Relaxed crystal structures

V2OS3 (P-6m2), relaxed in r2SCAN+rVV10:
{"group": "P-6m2", "cell": {"a": 3.055, "c": 22.73}, "sites": [["V", "1a", 0, 0, 0], ["V", "1b", 0, 0, 0.5], ["V", "2g", 0, 0, 0.2291], ["O", "2h", "1/3", "2/3", 0.0481], ["S", "2h", "1/3", "2/3", 0.4336], ["S", "2i", "2/3", "1/3", 0.1631], ["S", "2i", "2/3", "1/3", 0.2957]]}

V2OS3 (P21/m), relaxed in r2SCAN+rVV10:
{"group": "P2_1/m", "cell": {"a": 10.941, "b": 3.166, "c": 5.818, "beta": 86.29}, "sites": [["V", "2e", 0.1352, 0.25, -0.0137], ["V", "2e", 0.3813, 0.75, 0.0001], ["S", "2e", 0.9536, 0.25, 0.2445], ["S", "2e", 0.2101, 0.75, 0.244], ["S", "2e", 0.3117, 0.25, 0.7304], ["O", "2e", 0.4434, 0.25, 0.1308]]}

V2OS3 (P-1), relaxed in r2SCAN+rVV10:
{"group": "P-1", "cell": {"a": 5.679, "b": 5.671, "c": 28.038, "alpha": 90.3, "beta": 90.3, "gamma": 119.95}, "sites": [["V", "2i", 0.2534, 1.0011, -0.0094], ["V", "2i", 0.2544, 0.502, -0.0073], ["O", "2i", 0.4094, 0.3274, 0.0331], ["O", "2i", 0.4064, 0.8319, 0.0336], ["O", "2i", 0.9363, 0.3427, 0.0375], ["O", "2i", 0.937, 0.8462, 0.0369], ["V", "2i", -0.0158, -0.0454, 0.1935], ["V", "2i", 0.3419, 0.6712, 0.1933], ["V", "2i", 0.6249, 0.3132, 0.1932], ["S", "2i", 0.3202, -0.0173, 0.2454], ["S", "2i", -0.0141, 0.3156, 0.2383], ["S", "2i", 0.6531, 0.6491, 0.2454], ["S", "2i", 0.6508, -0.0205, 0.1422], ["S", "2i", -0.0186, 0.6417, 0.1423], ["S", "2i", 0.3109, 0.31, 0.1423], ["V", "2i", -0.0053, -0.0327, 0.398], ["V", "2i", 0.3527, 0.6814, 0.3982], ["V", "2i", 0.6368, 0.3235, 0.3982], ["S", "2i", 0.3298, -0.0069, 0.4501], ["S", "2i", -0.0029, 0.3272, 0.4437], ["S", "2i", 0.665, 0.6607, 0.4501], ["S", "2i", 0.6618, -0.0086, 0.3472], ["S", "2i", -0.0079, 0.6516, 0.3473], ["S", "2i", 0.3224, 0.3217, 0.3472]]}

V2OS3 (P21/m), relaxed in r2SCAN+rVV10:
{"group": "P2_1/m", "cell": {"a": 10.705, "b": 3.145, "c": 6.074, "beta": 98.8}, "sites": [["V", "2e", 0.1212, 0.25, -0.0335], ["V", "2e", 0.3745, 0.75, -0.0381], ["O", "2e", 0.209, 0.75, 0.0749], ["S", "2e", 0.2722, 0.25, -0.2946], ["S", "2e", 0.0074, 0.25, 0.2611], ["S", "2e", 0.4545, 0.25, 0.2334]]}

V2OS3 (C2/m), relaxed in r2SCAN+rVV10:
{"group": "C2/m", "cell": {"a": 14.51, "b": 3.14, "c": 21.006, "beta": 117.61}, "sites": [["V", "4i", -0.0859, 0, -0.1202], ["V", "4i", 0.3304, 0, -0.2837], ["V", "4i", -0.2223, 0, -0.4232], ["V", "4i", 0.3588, 0, 0.0043], ["O", "4i", 0.4925, 0, -0.0789], ["O", "4i", -0.1213, 0, -0.0375], ["S", "4i", -0.0397, 0, -0.2129], ["S", "4i", 0.4079, 0, -0.3583], ["S", "4i", -0.152, 0, -0.5065], ["S", "4i", 0.2791, 0, -0.1886], ["S", "4i", -0.2984, 0, -0.3449], ["S", "4i", -0.1799, 0, 0.0758]]}

V2OS3 (C2/m), relaxed in r2SCAN+rVV10:
{"group": "C2/m", "cell": {"a": 12.999, "b": 3.177, "c": 28.328, "beta": 98.42}, "sites": [["V", "4i", -0.0337, 0, -0.0814], ["V", "4i", 0.5277, 0, -0.1832], ["V", "4i", 0.0816, 0, -0.2715], ["V", "4i", 0.652, 0, -0.3654], ["V", "4i", 0.2151, 0, -0.4534], ["V", "4i", 0.3453, 0, 0.0031], ["O", "4i", 0.5455, 0, -0.0516], ["O", "4i", -0.1057, 0, -0.0317], ["O", "4i", -0.2155, 0, 0.0326], ["S", "4i", 0.1075, 0, -0.1298], ["S", "4i", 0.3811, 0, -0.1337], ["S", "4i", 0.6729, 0, -0.2194], ["S", "4i", -0.0666, 0, -0.2321], ["S", "4i", 0.2319, 0, -0.3109], ["S", "4i", 0.5009, 0, -0.3248], ["S", "4i", 0.8023, 0, -0.4011], ["S", "4i", 0.0641, 0, -0.4169], ["S", "4i", 0.3658, 0, -0.4926]]}

V2OS3 (C2/m), relaxed in r2SCAN+rVV10:
{"group": "C2/m", "cell": {"a": 13.065, "b": 3.175, "c": 56.078, "beta": 99.14}, "sites": [["V", "2a", 0, 0, 0], ["V", "4i", 0.3133, 0, -0.0404], ["V", "4i", 0.6255, 0, -0.0412], ["V", "4i", -0.0608, 0, -0.0816], ["V", "4i", 0.4968, 0, -0.1333], ["V", "4i", 0.0492, 0, -0.1779], ["V", "4i", 0.6176, 0, -0.2257], ["V", "4i", 0.1784, 0, -0.27], ["V", "4i", 0.7464, 0, -0.3174], ["V", "4i", 0.3074, 0, -0.3619], ["V", "4i", 0.8741, 0, -0.409], ["V", "4i", 0.4359, 0, -0.454], ["V", "2c", 0, 0, 0.5], ["O", "4i", 0.5155, 0, -0.0668], ["O", "4i", 0.422, 0, -0.0151], ["O", "4i", -0.1362, 0, -0.0571], ["O", "4i", 0.0761, 0, -0.0252], ["O", "4i", -0.2448, 0, -0.0244], ["O", "4i", 0.185, 0, -0.0574], ["S", "4i", 0.0783, 0, -0.1063], ["S", "4i", 0.3528, 0, -0.1085], ["S", "4i", 0.6412, 0, -0.1516], ["S", "4i", -0.0979, 0, -0.1582], ["S", "4i", 0.1976, 0, -0.1979], ["S", "4i", 0.468, 0, -0.205], ["S", "4i", 0.7666, 0, -0.2434], ["S", "4i", 0.0285, 0, -0.2516], ["S", "4i", 0.327, 0, -0.2898], ["S", "4i", 0.5969, 0, -0.2972], ["S", "4i", 0.8953, 0, -0.3354], ["S", "4i", 0.1578, 0, -0.3435], ["S", "4i", 0.4562, 0, -0.3816], ["S", "4i", 0.7249, 0, -0.3891], ["S", "4i", 0.0228, 0, -0.4273], ["S", "4i", 0.2865, 0, -0.4352], ["S", "4i", 0.585, 0, -0.4732], ["S", "4i", 0.8512, 0, -0.4809]]}

V2OS3 (Pm), relaxed in r2SCAN+rVV10:
{"group": "Pm", "cell": {"a": 6.241, "b": 3.117, "c": 47.932, "beta": 90.29}, "sites": [["V", "1a", 0, 0, 0], ["V", "1b", 0.4801, 0.5, 0.0047], ["V", "1a", 0.5164, 0, 0.9398], ["V", "1b", 1.0133, 0.5, 0.9358], ["V", "1a", 0.7652, 0, 0.0462], ["V", "1b", 0.8928, 0.5, 0.1031], ["V", "1a", 0.0204, 0, 0.1583], ["V", "1b", 0.1469, 0.5, 0.2137], ["V", "1a", 0.2734, 0, 0.2691], ["V", "1b", 0.4, 0.5, 0.3245], ["V", "1a", 0.5268, 0, 0.3799], ["V", "1b", 0.6536, 0.5, 0.4353], ["V", "1a", 0.7805, 0, 0.4908], ["V", "1b", 0.9073, 0.5, 0.5462], ["V", "1a", 0.0341, 0, 0.6016], ["V", "1b", 0.1609, 0.5, 0.657], ["V", "1a", 0.2874, 0, 0.7124], ["V", "1b", 0.4137, 0.5, 0.7678], ["V", "1a", 0.5391, 0, 0.8232], ["V", "1b", 0.6692, 0.5, 0.8802], ["O", "1b", 0.9474, 0.5, 0.0289], ["O", "1b", 0.5672, 0.5, 0.0425], ["O", "1a", 0.2866, 0, 0.0083], ["O", "1a", 0.6877, 0, 1.0048], ["O", "1b", 0.0069, 0.5, 0.9771], ["O", "1b", 0.4845, 0.5, 0.9676], ["O", "1a", 0.7981, 0, 0.9428], ["O", "1a", 0.2022, 0, 0.9361], ["O", "1b", 0.5257, 0.5, 0.9157], ["O", "1b", 0.9175, 0.5, 0.902], ["S", "1a", 0.074, 0, 0.0756], ["S", "1a", 0.6252, 0, 0.0925], ["S", "1b", 0.2049, 0.5, 0.1309], ["S", "1b", 0.7493, 0.5, 0.1485], ["S", "1a", 0.3315, 0, 0.1864], ["S", "1a", 0.8763, 0, 0.2038], ["S", "1b", 0.458, 0.5, 0.2418], ["S", "1b", 0.0029, 0.5, 0.2592], ["S", "1a", 0.5845, 0, 0.2972], ["S", "1a", 0.1295, 0, 0.3146], ["S", "1b", 0.7112, 0.5, 0.3526], ["S", "1b", 0.2562, 0.5, 0.37], ["S", "1a", 0.838, 0, 0.408], ["S", "1a", 0.383, 0, 0.4255], ["S", "1b", 0.9649, 0.5, 0.4634], ["S", "1b", 0.5099, 0.5, 0.4809], ["S", "1a", 0.0917, 0, 0.5188], ["S", "1a", 0.6367, 0, 0.5363], ["S", "1b", 0.2186, 0.5, 0.5742], ["S", "1b", 0.7636, 0.5, 0.5917], ["S", "1a", 0.3454, 0, 0.6296], ["S", "1a", 0.8903, 0, 0.6471], ["S", "1b", 0.472, 0.5, 0.6851], ["S", "1b", 0.0169, 0.5, 0.7025], ["S", "1a", 0.5984, 0, 0.7405], ["S", "1a", 0.1432, 0, 0.7579], ["S", "1b", 0.7248, 0.5, 0.796], ["S", "1b", 0.2686, 0.5, 0.8133], ["S", "1a", 0.8465, 0, 0.852], ["S", "1a", 0.398, 0, 0.8685]]}

V2OS3 (Pm), relaxed in r2SCAN+rVV10:
{"group": "Pm", "cell": {"a": 6.226, "b": 3.116, "c": 61.998, "beta": 89.9}, "sites": [["V", "1a", 0, 0, 0], ["V", "1b", 0.4905, 0.5, -0.0002], ["V", "1a", 0.4987, 0, 0.9491], ["V", "1b", -0.0029, 0.5, 0.9502], ["V", "1a", 0.0208, 0, 0.9003], ["V", "1b", 0.5173, 0.5, 0.8993], ["V", "1a", 0.8047, 0, 0.0389], ["V", "1b", 0.9586, 0.5, 0.0826], ["V", "1a", 0.091, 0, 0.1249], ["V", "1b", 0.2176, 0.5, 0.1677], ["V", "1a", 0.3425, 0, 0.2105], ["V", "1b", 0.4666, 0.5, 0.2534], ["V", "1a", 0.5905, 0, 0.2962], ["V", "1b", 0.7143, 0.5, 0.3391], ["V", "1a", 0.838, 0, 0.3819], ["V", "1b", 0.9616, 0.5, 0.4248], ["V", "1a", 0.0852, 0, 0.4677], ["V", "1b", 0.2088, 0.5, 0.5105], ["V", "1a", 0.3323, 0, 0.5534], ["V", "1b", 0.4559, 0.5, 0.5963], ["V", "1a", 0.5794, 0, 0.6391], ["V", "1b", 0.7028, 0.5, 0.682], ["V", "1a", 0.826, 0, 0.7249], ["V", "1b", 0.9488, 0.5, 0.7678], ["V", "1a", 0.0698, 0, 0.8106], ["V", "1b", 0.1946, 0.5, 0.8548], ["O", "1b", 0.954, 0.5, 0.0236], ["O", "1a", 0.2934, 0, 0.0038], ["O", "1a", 0.6909, 0, 0.0041], ["O", "1b", -0.002, 0.5, 0.9824], ["O", "1b", 0.4992, 0.5, 0.972], ["O", "1a", 0.799, 0, 0.9525], ["O", "1a", 0.2015, 0, 0.9522], ["O", "1b", 0.5065, 0.5, 0.9312], ["O", "1b", 0.9943, 0.5, 0.922], ["O", "1a", 0.3033, 0, 0.9038], ["O", "1a", 0.7082, 0, 0.8992], ["O", "1b", 0.0348, 0.5, 0.882], ["O", "1b", 0.4305, 0.5, 0.8726], ["S", "1b", 0.5202, 0.5, 0.0396], ["S", "1a", 0.1235, 0, 0.06], ["S", "1a", 0.6898, 0, 0.0761], ["S", "1b", 0.2733, 0.5, 0.1033], ["S", "1b", 0.8184, 0.5, 0.1179], ["S", "1a", 0.4024, 0, 0.1464], ["S", "1a", 0.9467, 0, 0.1602], ["S", "1b", 0.5283, 0.5, 0.1893], ["S", "1b", 0.0718, 0.5, 0.2029], ["S", "1a", 0.6529, 0, 0.2322], ["S", "1a", 0.196, 0, 0.2457], ["S", "1b", 0.7769, 0.5, 0.2751], ["S", "1b", 0.3199, 0.5, 0.2885], ["S", "1a", 0.9007, 0, 0.3179], ["S", "1a", 0.4437, 0, 0.3314], ["S", "1b", 0.0244, 0.5, 0.3608], ["S", "1b", 0.5674, 0.5, 0.3743], ["S", "1a", 0.1481, 0, 0.4037], ["S", "1a", 0.691, 0, 0.4171], ["S", "1b", 0.2717, 0.5, 0.4465], ["S", "1b", 0.8147, 0.5, 0.46], ["S", "1a", 0.3953, 0, 0.4894], ["S", "1a", 0.9382, 0, 0.5028], ["S", "1b", 0.5188, 0.5, 0.5323], ["S", "1b", 0.0618, 0.5, 0.5457], ["S", "1a", 0.6424, 0, 0.5751], ["S", "1a", 0.1853, 0, 0.5886], ["S", "1b", 0.7659, 0.5, 0.618], ["S", "1b", 0.3089, 0.5, 0.6314], ["S", "1a", 0.8894, 0, 0.6609], ["S", "1a", 0.4323, 0, 0.6743], ["S", "1b", 1.0127, 0.5, 0.7037], ["S", "1b", 0.5555, 0.5, 0.7171], ["S", "1a", 0.1357, 0, 0.7467], ["S", "1a", 0.6783, 0, 0.76], ["S", "1b", 0.2582, 0.5, 0.7897], ["S", "1b", 0.7995, 0.5, 0.8029], ["S", "1a", 0.375, 0, 0.8332], ["S", "1a", 0.9238, 0, 0.8455]]}

V2OS3 (C2/m), relaxed in r2SCAN+rVV10:
{"group": "C2/m", "cell": {"a": 11.009, "b": 6.265, "c": 5.846, "beta": 92.24}, "sites": [["V", "4g", 0, 0.2416, 0], ["V", "4i", 0.2566, 0, 0.0224], ["O", "4i", 0.0963, 0, 0.1241], ["S", "4i", 0.589, 0, 0.2434], ["S", "8j", 0.3376, 0.2524, 0.2599]]}

V2OS3 (P21/m), relaxed in r2SCAN:
{"group": "P2_1/m", "cell": {"a": 10.971, "b": 3.178, "c": 6.123, "beta": 86.78}, "sites": [["V", "2e", 0.1333, 0.25, -0.0105], ["V", "2e", 0.3809, 0.75, 0.0026], ["S", "2e", 0.9537, 0.25, 0.2332], ["S", "2e", 0.2108, 0.75, 0.2339], ["S", "2e", 0.3093, 0.25, 0.7473], ["O", "2e", 0.444, 0.25, 0.1234]]}

V2OS3 (Cc), relaxed in r2SCAN+rVV10:
{"group": "Cc", "cell": {"a": 47.251, "b": 6.286, "c": 5.463, "beta": 91.35}, "sites": [["V", "4a", 0, 0.0705, 0], ["V", "4a", 0.0221, 0.4295, 0.6847], ["V", "4a", 0.1314, 0.1245, 0.2312], ["V", "4a", 0.1313, 0.375, 0.7305], ["V", "4a", 0.2608, 0.125, 0.5911], ["V", "4a", 0.2608, 0.375, 0.0911], ["V", "4a", 0.3902, 0.1246, 0.2837], ["V", "4a", 0.3902, 0.375, 0.7833], ["O", "4a", 0.0223, 0.1234, 0.6956], ["O", "4a", 0.0424, 0.4202, 0.3687], ["O", "4a", 0.4797, 0.4203, 0.8161], ["O", "4a", 0.4998, 0.1234, 0.4891], ["S", "4a", 0.0997, 0.125, 0.5576], ["S", "4a", 0.1, 0.3735, 0.0574], ["S", "4a", 0.1628, 0.1252, 0.5705], ["S", "4a", 0.1628, 0.3748, 0.0702], ["S", "4a", 0.2293, 0.125, 0.2516], ["S", "4a", 0.2293, 0.375, 0.7516], ["S", "4a", 0.2922, 0.125, 0.2644], ["S", "4a", 0.2922, 0.375, 0.7644], ["S", "4a", 0.3587, 0.1251, 0.6102], ["S", "4a", 0.3587, 0.3748, 0.1101], ["S", "4a", 0.4218, 0.1253, 0.623], ["S", "4a", 0.4215, 0.3739, 0.1229]]}
